Relaxed structures from a DFT study of an O vacancy in amorphous In-Ga-Zn oxide (In:Ga:Zn = 1:3:2)

They can include metastable forms and reference structures, such as a clean host or a free molecule. Learned potentials proposed many of the starting structures, and made any amorphous part.

A periodic cell (Ga36In12O95Zn24, charge +2), relaxed in HSE06:
167
Lattice="12.7676 0 0 0 12.7676 0 0 0 12.7676" pbc="T T T"
O 3.699 4.307 0.105
Ga 8.837 4.421 0.215
O 11.377 0.261 0.358
Ga 7.204 7.327 0.424
In 12.221 4.368 0.512
O 5.723 6.236 0.699
O 7.284 9.286 0.704
O 10.23 8.585 0.99
O 4.06 8.686 0.992
Ga 8.965 10.024 1.007
Zn 9.533 0.13 1.137
O 6.684 0.879 1.093
Ga 12.565 1.402 1.145
Ga 11.989 9.306 1.233
Ga 2.334 9.358 1.244
O 6.854 3.863 1.3
O 0.8 8.327 1.356
O 11.94 6.085 1.694
O 2.379 6.179 1.69
Ga 5.583 12.358 1.699
Zn 2.554 12.509 1.717
O 9.231 1.91 1.76
Zn 5.644 9.491 1.844
Ga 7.46 2.27 1.971
O 2.447 2.797 2.046
O 11.954 2.907 2.028
O 9.431 4.541 2.024
Zn 4.253 6.9 1.993
In 9.867 6.594 2.154
O 0.793 0.415 2.336
O 7.759 7.074 2.279
O 9.134 11.182 2.444
Ga 0.756 6.622 2.542
O 2.332 10.701 2.475
Zn 6.392 5.258 2.551
O 4.195 0.204 2.731
O 11.929 10.178 2.841
O 6.067 11.046 2.855
Ga 10.378 3.201 2.963
Ga 2.933 4.235 3.061
O 4.408 5.338 3.289
O 5.431 8.219 3.303
Zn 1.792 1.729 3.587
O 1.347 5.024 3.749
In 0.776 11.408 3.684
O 7.082 2.103 3.784
Ga 7.122 7.611 3.939
Zn 7.66 10.914 3.891
Zn 10.447 11.293 3.867
O 0.209 7.575 4.045
O 9.9 7.255 4.112
Zn 11.354 8.548 4.094
O 10.078 1.89 4.291
O 11.151 4.4 4.376
O 6.81 5.848 4.447
O 2.961 7.848 4.44
Ga 4.036 12.229 4.444
Zn 5.316 2.071 4.587
O 3.527 2.954 4.556
O 2.241 0.034 4.665
Ga 4.446 8.912 4.728
Ga 8.407 1.368 4.811
Ga 0.136 4.173 4.831
O 7.682 9.131 4.794
O 11.951 12.222 4.782
O 0.559 2.354 5.029
Zn 4.086 6.262 5
O 8.638 12.24 4.955
O 3.876 10.536 5.221
Zn 9.955 5.674 5.342
Ga 1.383 8.248 5.251
O 10.676 9.901 5.299
O 5.358 0.289 5.431
O 1.087 10.112 5.539
In 11.586 1.317 5.588
O 5.245 7.719 5.884
O 8.65 4.36 6.016
Ga 6.92 4.834 5.97
O 5.689 3.387 6.204
In 9.17 8.819 6.192
Ga 3.755 3.52 6.334
Zn 2.113 0.99 6.476
O 3.293 5.293 6.498
Ga 2.451 10.901 6.636
In 11.961 11.003 6.623
O 8.354 1.546 6.663
O 0.344 4.723 6.68
O 9.846 7.054 6.865
O 1.198 7.521 6.911
Ga 8.776 12.262 6.851
O 3.383 12.376 7.096
O 10.583 12.591 7.176
O 11.315 2.356 7.338
Ga 1.722 5.824 7.319
Ga 5.221 12.392 7.282
Zn 9.33 3.226 7.437
O 0.828 12.263 7.378
Zn 6.661 2.112 7.505
O 2.88 2.46 7.519
O 6.385 5.723 7.536
Ga 5.723 7.448 7.591
O 8.898 10.346 7.615
O 7.114 12.112 7.587
Ga 12.119 3.868 7.955
O 5.242 10.528 7.999
O 11.799 9.568 8.078
O 2.395 9.882 8.191
O 5.369 1.111 8.435
O 10.462 4.617 8.41
O 7.085 8.478 8.357
Zn 0.752 8.751 8.399
Ga 7.084 10.418 8.388
Zn 10.935 0.904 8.821
O 7.561 3.296 8.838
In 10.056 6.61 8.815
O 4.354 7.685 8.772
Ga 4.032 9.512 8.944
O 1.805 5.748 9.143
Zn 10.254 9.992 9.124
Ga 6.848 4.973 9.197
Ga 1.212 12.301 9.184
In 3.782 1.793 9.466
O 12.604 3.746 9.722
O 8.16 6.152 9.718
Zn 3.704 6.071 9.776
O 2.883 12.637 9.849
O 12.691 0.793 9.95
O 9.938 2.181 9.886
Ga 7.676 7.922 10.035
O 10.222 11.808 10.014
O 9.498 8.401 10.142
O 5.325 4.99 10.198
O 7.466 10.596 10.232
Zn 10.719 3.957 10.339
O 0.802 8.106 10.259
O 0.458 11.035 10.255
Ga 8.218 2.401 10.379
Ga 0.53 6.261 10.436
O 11.405 6.378 10.444
Ga 0.622 2.387 10.642
O 2.392 2.693 10.621
O 4.417 9.876 10.732
O 7.659 0.723 10.879
Ga 8.586 11.917 10.866
Ga 0.755 9.553 11.309
O 6.508 8.02 11.442
In 11.75 11.978 11.437
O 4.893 2.196 11.51
O 3.185 6.852 11.47
O 7.737 3.685 11.637
In 3.439 11.591 11.562
Zn 10.212 7.318 11.713
Zn 6.296 10.132 11.719
Zn 4.444 8.17 11.816
Zn 6.083 0.815 11.987
O 0.844 5.375 12.035
In 5.65 4.222 12.174
O 10.492 4.156 12.2
O 12.033 10.023 12.319
O 2.141 10.136 12.346
O 0.497 2.487 12.521
O 9.066 11.457 12.589
O 2.753 0.36 12.743
In 2.926 2.408 12.692
Ga 2.539 5.698 12.687
O 8.811 6.382 12.745
O 5.343 11.681 12.661

A periodic cell (Ga36In12O95Zn24, charge +2), relaxed in r2SCAN:
167
Lattice="12.7676 0 0 0 12.7676 0 0 0 12.7676" pbc="T T T"
O 3.704 4.303 0.112
Ga 8.951 4.46 0.141
O 11.369 0.252 0.366
Ga 7.229 7.314 0.424
In 12.296 4.352 0.525
O 7.271 9.329 0.64
O 5.79 6.186 0.786
O 10.26 8.566 0.914
O 4.083 8.658 0.974
Ga 8.974 10.006 0.982
Zn 9.501 0.126 1.114
O 6.849 0.716 1.077
Ga 12.571 1.386 1.145
Ga 2.362 9.346 1.234
Ga 12.014 9.299 1.208
O 6.561 3.678 1.386
O 0.824 8.312 1.351
O 9.241 1.915 1.746
O 11.951 6.077 1.695
O 2.398 6.156 1.701
Ga 5.613 12.317 1.698
Zn 2.581 12.499 1.703
Zn 5.666 9.468 1.825
Ga 7.449 2.212 1.956
O 2.402 2.802 2.035
O 11.957 2.894 2.037
O 9.361 4.532 1.991
Zn 4.276 6.893 2.007
In 9.892 6.584 2.164
O 7.876 7.264 2.237
O 0.813 0.4 2.33
O 9.112 11.15 2.436
Ga 0.77 6.624 2.546
O 2.376 10.693 2.47
Zn 6.29 5.12 2.587
O 4.229 0.232 2.702
O 11.924 10.165 2.819
Ga 10.347 3.176 2.932
O 6.022 11.006 2.902
Ga 2.91 4.237 3.043
O 4.381 5.331 3.327
O 5.447 8.185 3.279
Zn 1.812 1.715 3.588
In 0.787 11.396 3.665
O 7.085 2.05 3.779
O 1.336 5.031 3.755
Ga 7.159 7.597 3.898
Zn 7.652 10.883 3.897
Zn 10.431 11.296 3.854
O 0.201 7.57 4.045
O 9.903 7.249 4.141
Zn 11.355 8.551 4.081
O 10.079 1.87 4.281
O 11.128 4.399 4.338
O 6.87 5.812 4.366
O 2.963 7.846 4.403
Ga 4.071 12.202 4.407
O 3.519 2.921 4.535
O 2.268 0.015 4.649
Zn 5.31 2.046 4.55
Ga 4.471 8.895 4.706
Ga 8.411 1.338 4.812
Ga 0.114 4.159 4.81
O 7.649 9.116 4.818
O 11.949 12.203 4.757
O 0.566 2.344 5.022
Zn 4.043 6.256 5.016
O 8.649 12.206 4.951
Ga 1.392 8.242 5.241
O 3.892 10.518 5.212
O 10.669 9.893 5.284
O 5.381 0.266 5.413
Zn 9.959 5.654 5.352
O 1.092 10.104 5.528
In 11.592 1.296 5.589
Ga 6.922 4.819 5.927
O 5.239 7.678 5.867
O 8.653 4.332 6.001
O 5.698 3.367 6.175
In 9.174 8.78 6.184
Ga 3.761 3.494 6.315
Zn 2.122 0.981 6.456
O 3.296 5.268 6.503
Ga 2.472 10.893 6.615
In 11.971 10.978 6.611
O 8.37 1.53 6.668
O 0.327 4.728 6.659
O 9.849 7.01 6.872
O 1.224 7.512 6.903
Ga 8.788 12.232 6.853
O 3.392 12.373 7.097
O 10.598 12.578 7.164
O 11.306 2.348 7.342
Ga 1.723 5.805 7.315
Ga 5.234 12.381 7.266
Zn 9.335 3.215 7.433
O 0.828 12.268 7.35
Zn 6.681 2.104 7.492
O 2.87 2.45 7.508
O 6.392 5.699 7.508
Ga 5.731 7.428 7.58
O 8.91 10.327 7.612
O 7.124 12.101 7.596
Ga 12.126 3.861 7.944
O 5.249 10.498 7.963
O 11.799 9.525 8.068
O 2.396 9.877 8.177
O 5.385 1.11 8.417
O 10.462 4.602 8.421
O 7.1 8.449 8.353
Zn 0.765 8.735 8.385
Ga 7.089 10.391 8.377
Zn 10.93 0.882 8.817
In 10.076 6.61 8.843
O 4.359 7.658 8.767
O 7.583 3.275 8.855
Ga 4.036 9.49 8.921
O 1.825 5.728 9.139
Zn 10.263 9.975 9.117
Ga 6.851 4.957 9.178
Ga 1.22 12.307 9.158
In 3.8 1.802 9.456
O 12.633 3.764 9.712
O 8.165 6.123 9.724
Zn 3.721 6.036 9.771
O 2.892 12.644 9.825
O 12.696 0.796 9.934
O 9.965 2.153 9.92
Ga 7.678 7.894 10.046
O 10.23 11.805 9.974
O 5.332 4.945 10.196
O 0.851 8.094 10.236
O 9.498 8.409 10.153
O 7.465 10.574 10.226
O 0.467 11.03 10.225
Zn 10.744 3.938 10.32
Ga 8.238 2.385 10.4
Ga 0.542 6.249 10.425
O 11.422 6.404 10.477
Ga 0.639 2.386 10.628
O 2.409 2.718 10.613
O 4.437 9.875 10.706
Ga 8.595 11.898 10.845
O 7.66 0.703 10.87
Ga 0.779 9.547 11.279
O 6.495 7.961 11.445
In 11.752 11.977 11.428
O 4.908 2.155 11.528
O 3.219 6.847 11.459
In 3.442 11.593 11.54
O 7.769 3.644 11.716
Zn 6.301 10.124 11.715
Zn 10.276 7.426 11.759
Zn 4.453 8.186 11.786
Zn 6.101 0.781 12.006
O 0.876 5.377 12.028
O 10.584 4.126 12.179
In 5.664 4.185 12.204
O 12.05 10.005 12.287
O 2.158 10.123 12.335
O 0.515 2.472 12.515
O 9.13 11.437 12.558
O 2.702 0.348 12.722
In 2.926 2.4 12.693
Ga 2.566 5.706 12.684
O 8.843 6.384 12.703
O 5.329 11.662 12.661

A periodic cell (Ga36In12O95Zn24, charge +2), relaxed in HSE06:
167
Lattice="12.7676 0 0 0 12.7676 0 0 0 12.7676" pbc="T T T"
O 3.69 4.299 0.092
Ga 8.957 4.468 0.127
O 11.37 0.263 0.343
Ga 7.231 7.312 0.428
In 12.285 4.356 0.509
O 7.282 9.309 0.655
O 5.782 6.199 0.779
O 10.26 8.577 0.924
O 4.075 8.671 0.983
Ga 8.974 10.008 0.988
Zn 9.508 0.127 1.115
O 6.812 0.737 1.092
Ga 12.568 1.39 1.131
Ga 2.351 9.348 1.234
Ga 12.006 9.312 1.214
O 0.809 8.327 1.343
O 6.561 3.689 1.384
O 11.951 6.071 1.685
O 2.389 6.196 1.676
Ga 5.608 12.31 1.7
Zn 2.569 12.503 1.707
O 9.226 1.911 1.757
Zn 5.668 9.459 1.832
Ga 7.438 2.22 1.961
O 2.437 2.782 2.044
O 11.944 2.897 2.007
O 9.377 4.532 1.968
Zn 4.262 6.893 2.004
In 9.895 6.578 2.159
O 7.87 7.216 2.244
O 0.795 0.399 2.322
O 9.13 11.149 2.437
Ga 0.769 6.623 2.528
O 2.342 10.694 2.464
Zn 6.285 5.139 2.579
O 4.221 0.195 2.71
O 11.93 10.169 2.827
Ga 10.348 3.176 2.92
O 6.048 11.002 2.884
Ga 2.924 4.202 3.078
O 4.368 5.331 3.321
O 5.451 8.183 3.29
Zn 1.783 1.707 3.583
O 1.335 5.013 3.727
In 0.783 11.397 3.67
O 7.087 2.053 3.784
Ga 7.159 7.586 3.898
Zn 7.666 10.877 3.89
Zn 10.445 11.282 3.86
O 0.223 7.572 4.031
O 9.926 7.237 4.121
Zn 11.367 8.542 4.087
O 10.077 1.877 4.278
O 11.126 4.396 4.328
O 6.854 5.811 4.383
O 2.972 7.85 4.429
Ga 4.056 12.205 4.42
Zn 5.322 2.048 4.577
O 3.527 2.929 4.554
O 2.258 0.017 4.65
Ga 4.478 8.892 4.715
Ga 8.415 1.339 4.809
Ga 0.11 4.164 4.794
O 7.68 9.097 4.805
O 11.958 12.209 4.769
O 0.542 2.352 5
Zn 4.049 6.258 5.02
O 8.649 12.212 4.951
Ga 1.393 8.243 5.241
O 3.894 10.514 5.205
Zn 9.96 5.658 5.349
O 10.686 9.889 5.293
O 5.363 0.267 5.423
O 1.099 10.105 5.528
In 11.585 1.304 5.574
Ga 6.921 4.825 5.943
O 5.248 7.685 5.877
O 8.651 4.352 6.026
O 5.696 3.375 6.191
In 9.185 8.795 6.184
Ga 3.76 3.498 6.33
Zn 2.132 0.958 6.473
O 3.285 5.266 6.503
O 0.333 4.719 6.648
Ga 2.481 10.871 6.615
In 11.975 10.995 6.613
O 8.363 1.53 6.661
Ga 8.785 12.236 6.846
O 9.858 7.036 6.875
O 1.204 7.509 6.896
O 3.396 12.348 7.095
O 10.59 12.576 7.164
O 11.312 2.344 7.325
Ga 1.712 5.809 7.311
Ga 5.234 12.373 7.27
Zn 9.336 3.211 7.438
O 0.832 12.267 7.366
Zn 6.676 2.103 7.504
O 2.887 2.435 7.512
O 6.386 5.702 7.52
Ga 5.735 7.433 7.586
O 8.905 10.325 7.605
O 7.124 12.095 7.586
Ga 12.131 3.853 7.929
O 5.255 10.501 7.977
O 11.811 9.561 8.069
O 2.41 9.86 8.171
O 5.378 1.098 8.42
O 10.479 4.608 8.405
O 7.092 8.456 8.364
Zn 0.762 8.741 8.385
Ga 7.093 10.396 8.382
Zn 10.941 0.887 8.811
In 10.067 6.599 8.83
O 4.365 7.663 8.768
O 7.563 3.278 8.865
Ga 4.045 9.492 8.931
O 1.811 5.741 9.134
Zn 10.26 9.98 9.109
Ga 6.844 4.96 9.188
Ga 1.221 12.299 9.169
In 3.8 1.775 9.462
O 12.636 3.729 9.691
O 8.165 6.126 9.711
Zn 3.719 6.047 9.773
O 2.892 12.627 9.837
O 12.699 0.789 9.941
O 9.942 2.166 9.88
Ga 7.68 7.892 10.044
O 10.23 11.802 9.994
O 9.496 8.401 10.137
O 5.34 4.958 10.216
O 0.838 8.108 10.245
O 7.47 10.59 10.226
O 0.469 11.034 10.241
Zn 10.757 3.924 10.302
Ga 8.23 2.391 10.402
Ga 0.541 6.269 10.425
O 11.424 6.413 10.447
Ga 0.647 2.377 10.628
O 2.416 2.685 10.613
O 4.434 9.873 10.714
O 7.671 0.712 10.885
Ga 8.597 11.905 10.854
Ga 0.777 9.555 11.292
O 6.507 7.975 11.447
In 11.754 11.976 11.424
O 4.911 2.16 11.529
O 3.212 6.845 11.459
In 3.448 11.587 11.551
O 7.769 3.649 11.718
Zn 10.267 7.413 11.736
Zn 6.309 10.121 11.713
Zn 4.448 8.181 11.8
Zn 6.104 0.785 12.015
O 0.866 5.379 12.02
O 10.586 4.139 12.158
In 5.655 4.178 12.208
O 12.055 10.024 12.299
O 2.163 10.123 12.333
O 0.521 2.475 12.511
O 9.104 11.44 12.569
O 2.737 0.35 12.729
In 2.935 2.395 12.691
Ga 2.556 5.703 12.679
O 8.844 6.39 12.699
O 5.333 11.66 12.661

A periodic cell (Ga36In12O95Zn24, charge +2), relaxed in r2SCAN:
167
Lattice="12.7676 0 0 0 12.7676 0 0 0 12.7676" pbc="T T T"
O 8.772 6.476 0.162
O 3.617 4.341 0.307
O 11.325 0.301 0.388
Ga 8.924 3.819 0.478
In 12.224 4.366 0.496
O 5.597 6.344 0.475
Ga 7.17 7.366 0.489
O 7.186 9.328 0.841
Zn 9.436 0.204 1.031
O 4.005 8.651 0.986
O 6.604 0.794 1.127
Ga 8.862 10.113 1.121
Ga 12.54 1.406 1.21
Ga 2.297 9.367 1.193
Ga 11.866 9.413 1.236
O 8.992 2.068 1.303
O 0.702 8.382 1.268
O 6.688 3.838 1.434
O 10.119 8.759 1.38
O 2.214 6.128 1.655
O 11.848 6.056 1.689
Ga 5.44 12.311 1.678
Zn 2.476 12.46 1.683
Zn 5.543 9.493 1.947
Ga 7.281 2.204 2.025
O 2.414 2.717 2.027
O 11.902 2.944 2.043
Zn 4.367 6.907 1.974
In 9.696 6.646 2.115
O 9.405 4.504 2.202
O 0.794 0.44 2.383
Ga 2.846 4.415 2.441
Ga 0.603 6.819 2.378
O 7.499 6.973 2.388
O 9.033 11.431 2.444
O 2.33 10.663 2.466
O 4.095 0.222 2.724
Zn 6.47 5.189 2.751
O 11.941 10.263 2.85
O 5.873 11.077 2.971
O 4.359 5.266 3.12
Ga 10.545 3.429 3.206
O 5.239 8.19 3.347
Zn 2.008 1.695 3.652
In 0.779 11.409 3.718
O 7.084 2.042 3.842
Zn 10.398 11.346 3.834
O 1.658 4.94 3.911
Zn 7.561 11.052 3.905
O 0.202 7.592 3.999
Zn 11.306 8.578 3.998
O 9.948 7.2 4.083
Ga 6.892 7.627 4.112
O 10.112 1.904 4.205
Ga 4.092 12.059 4.383
O 7.785 9.197 4.528
O 11.361 4.429 4.558
O 6.719 5.814 4.573
Zn 3.351 5.845 4.702
O 2.918 7.72 4.733
O 2.279 12.661 4.687
Zn 5.369 1.891 4.767
O 11.911 12.226 4.777
Ga 8.466 1.407 4.864
O 3.545 2.508 4.933
Ga 0.376 4.115 4.925
Ga 4.387 8.786 4.914
O 8.639 12.279 4.995
O 0.666 2.274 5.08
O 10.645 9.911 5.232
Zn 9.98 5.693 5.334
Ga 1.276 8.233 5.334
O 3.776 10.443 5.276
O 5.449 0.044 5.426
In 11.635 1.302 5.601
O 1.012 10.078 5.553
O 8.699 4.293 5.896
O 5.73 8.014 5.881
Ga 6.961 4.792 6.051
In 9.103 8.84 6.075
Zn 2.353 1.159 6.336
O 5.775 3.328 6.32
Ga 3.869 3.488 6.498
O 3.377 5.274 6.55
Ga 2.37 10.997 6.64
In 11.919 10.96 6.605
O 8.403 1.576 6.715
O 0.482 4.659 6.742
O 9.675 7.036 6.779
Ga 8.776 12.238 6.889
O 1.075 7.45 6.974
O 3.373 12.446 7.142
O 10.583 12.58 7.201
Ga 5.219 12.353 7.312
O 11.325 2.335 7.353
Zn 9.373 3.255 7.389
Ga 1.804 5.82 7.385
O 0.805 12.156 7.365
Zn 6.736 2.055 7.647
O 6.514 5.712 7.63
Ga 5.815 7.427 7.575
O 8.871 10.332 7.559
O 2.864 2.545 7.696
O 7.141 12.155 7.705
Ga 12.153 3.85 7.95
O 11.742 9.464 8.017
O 5.245 10.52 8.012
O 2.383 9.883 8.177
O 10.48 4.635 8.324
O 7.102 8.458 8.442
Zn 0.736 8.783 8.41
Ga 7.086 10.391 8.398
O 5.363 1.094 8.478
O 4.326 7.637 8.624
In 10.136 6.709 8.697
Zn 10.906 0.894 8.838
O 7.639 3.309 8.919
Ga 4.021 9.465 8.917
Zn 10.264 10.006 9.105
O 1.881 5.713 9.195
Ga 1.181 12.259 9.159
Ga 6.955 5 9.316
In 3.746 1.771 9.491
O 12.619 3.721 9.725
Zn 3.786 6.081 9.749
O 8.318 6.131 9.895
O 2.837 12.618 9.858
O 12.683 0.776 9.958
O 9.995 2.149 10.034
O 9.607 8.392 9.994
O 10.19 11.83 9.985
Ga 7.81 7.979 10.084
O 7.465 10.548 10.247
O 0.367 10.993 10.207
Zn 10.732 3.948 10.287
O 5.392 5.03 10.275
O 11.417 6.189 10.312
O 0.72 8.081 10.252
Ga 0.531 6.234 10.387
Ga 8.244 2.381 10.456
Ga 0.617 2.36 10.665
O 2.387 2.707 10.696
O 4.405 9.777 10.724
O 7.619 0.702 10.877
Ga 8.555 11.892 10.852
Ga 0.634 9.53 11.305
O 3.179 6.885 11.413
In 11.714 12.022 11.436
Zn 9.976 6.38 11.543
O 6.609 8.078 11.465
In 3.411 11.508 11.519
O 4.89 2.25 11.617
Zn 6.27 10.117 11.731
O 7.748 3.6 11.775
Zn 4.589 8.03 11.865
Zn 6.062 0.813 11.998
O 0.818 5.384 12.007
O 10.423 4.326 12.199
In 5.656 4.284 12.283
O 2.047 10.13 12.31
O 11.933 10.07 12.316
O 0.429 2.491 12.544
Ga 2.514 5.737 12.597
O 9.013 11.449 12.582
O 5.298 11.649 12.637
O 2.719 0.298 12.713
In 2.951 2.348 12.706

A periodic cell (Ga36In12O95Zn24, charge +2), relaxed in r2SCAN:
167
Lattice="12.7676 0 0 0 12.7676 0 0 0 12.7676" pbc="T T T"
O 8.858 6.594 0.086
O 3.601 4.346 0.299
O 11.328 0.301 0.392
Ga 9.009 3.743 0.441
In 12.245 4.372 0.506
O 5.641 6.305 0.488
Ga 7.193 7.361 0.463
O 7.204 9.329 0.82
Zn 9.436 0.187 1.046
O 4.018 8.649 0.978
O 6.641 0.755 1.121
Ga 8.879 10.105 1.118
Ga 12.543 1.41 1.211
Ga 2.31 9.366 1.213
O 8.997 2.045 1.34
O 0.719 8.38 1.304
Ga 11.898 9.418 1.253
O 10.15 8.76 1.357
O 6.558 3.777 1.463
O 2.225 6.143 1.639
O 11.863 6.06 1.698
Ga 5.447 12.303 1.679
Zn 2.482 12.47 1.693
Zn 5.566 9.486 1.93
Ga 7.266 2.196 2.019
O 2.406 2.725 2.027
Zn 4.383 6.9 1.952
O 11.905 2.943 2.053
In 9.712 6.632 2.085
O 9.383 4.495 2.164
O 0.792 0.442 2.387
Ga 2.849 4.425 2.413
Ga 0.621 6.797 2.417
O 7.527 6.966 2.355
O 9.041 11.415 2.448
O 2.338 10.671 2.476
O 4.108 0.225 2.726
Zn 6.464 5.187 2.716
O 11.941 10.27 2.864
O 5.88 11.064 2.966
O 4.344 5.276 3.122
Ga 10.524 3.423 3.188
O 5.259 8.182 3.326
Zn 1.991 1.712 3.651
In 0.776 11.419 3.723
O 7.08 2.023 3.839
Zn 10.399 11.344 3.848
O 1.604 4.985 3.863
Zn 7.564 11.047 3.901
O 0.184 7.597 4.018
Zn 11.286 8.569 4.01
O 9.93 7.192 4.061
Ga 6.916 7.62 4.082
O 10.102 1.906 4.205
Ga 4.083 12.063 4.385
O 11.329 4.439 4.536
O 6.742 5.81 4.538
O 7.792 9.191 4.526
Zn 5.356 1.894 4.746
Zn 3.317 5.865 4.678
O 2.907 7.745 4.695
O 2.274 12.675 4.685
O 11.907 12.232 4.789
Ga 8.46 1.393 4.858
O 3.532 2.515 4.923
Ga 0.345 4.14 4.904
Ga 4.391 8.793 4.882
O 8.642 12.267 5.001
O 0.652 2.304 5.063
O 10.643 9.908 5.248
Zn 9.955 5.699 5.324
Ga 1.274 8.254 5.329
O 3.774 10.445 5.271
O 5.44 0.051 5.424
In 11.636 1.316 5.592
O 1.004 10.094 5.559
O 8.688 4.309 5.929
O 5.72 8.015 5.859
Ga 6.942 4.793 6.025
In 9.088 8.855 6.094
Zn 2.366 1.169 6.333
O 5.763 3.326 6.297
Ga 3.86 3.501 6.482
O 3.346 5.281 6.52
Ga 2.361 11.003 6.643
In 11.911 10.969 6.621
O 8.396 1.573 6.709
O 0.448 4.677 6.73
O 9.681 7.051 6.78
Ga 8.776 12.249 6.898
O 1.084 7.468 6.968
O 3.365 12.448 7.14
O 10.579 12.588 7.212
O 11.327 2.342 7.346
Ga 5.211 12.358 7.307
Zn 9.36 3.24 7.406
Ga 1.782 5.825 7.369
O 0.798 12.164 7.374
Zn 6.722 2.055 7.627
O 6.435 5.703 7.59
Ga 5.792 7.439 7.551
O 8.877 10.334 7.59
O 2.867 2.559 7.69
O 7.136 12.156 7.695
Ga 12.145 3.854 7.956
O 11.737 9.481 8.049
O 5.239 10.528 8.006
O 2.373 9.887 8.175
O 10.466 4.621 8.341
O 7.097 8.47 8.41
Zn 0.73 8.783 8.412
Ga 7.077 10.405 8.401
O 5.356 1.096 8.472
O 4.327 7.649 8.631
In 10.053 6.645 8.701
Zn 10.905 0.911 8.84
O 7.598 3.305 8.915
Ga 4.012 9.477 8.909
Zn 10.251 9.992 9.127
O 1.867 5.725 9.179
Ga 1.177 12.286 9.165
Ga 6.881 4.987 9.27
In 3.749 1.791 9.495
O 12.605 3.76 9.735
Zn 3.77 6.082 9.741
O 8.219 6.144 9.802
O 2.836 12.64 9.859
O 12.673 0.797 9.959
O 9.976 2.186 9.985
O 10.193 11.817 9.998
Ga 7.731 7.953 10.064
O 9.563 8.368 10.086
O 7.463 10.551 10.248
O 0.394 11.016 10.235
Zn 10.707 4.014 10.324
O 5.347 4.995 10.268
O 11.39 6.241 10.333
O 0.719 8.086 10.256
Ga 8.235 2.389 10.446
Ga 0.513 6.232 10.371
Ga 0.603 2.387 10.664
O 2.376 2.727 10.683
O 4.395 9.805 10.71
O 7.622 0.703 10.876
Ga 8.556 11.895 10.857
Ga 0.659 9.537 11.308
O 3.181 6.895 11.405
In 11.717 12.016 11.446
Zn 10.105 6.974 11.546
O 6.561 8.084 11.46
In 3.4 11.526 11.52
O 4.877 2.238 11.612
Zn 6.272 10.131 11.738
O 7.751 3.569 11.81
Zn 4.55 8.084 11.842
Zn 6.065 0.818 12.004
O 0.815 5.395 11.993
O 10.487 4.205 12.22
In 5.653 4.267 12.29
O 11.938 10.043 12.312
O 2.062 10.124 12.326
O 0.46 2.489 12.553
Ga 2.509 5.749 12.583
O 9.028 11.443 12.582
O 5.288 11.646 12.639
O 2.705 0.304 12.719
In 2.929 2.355 12.698
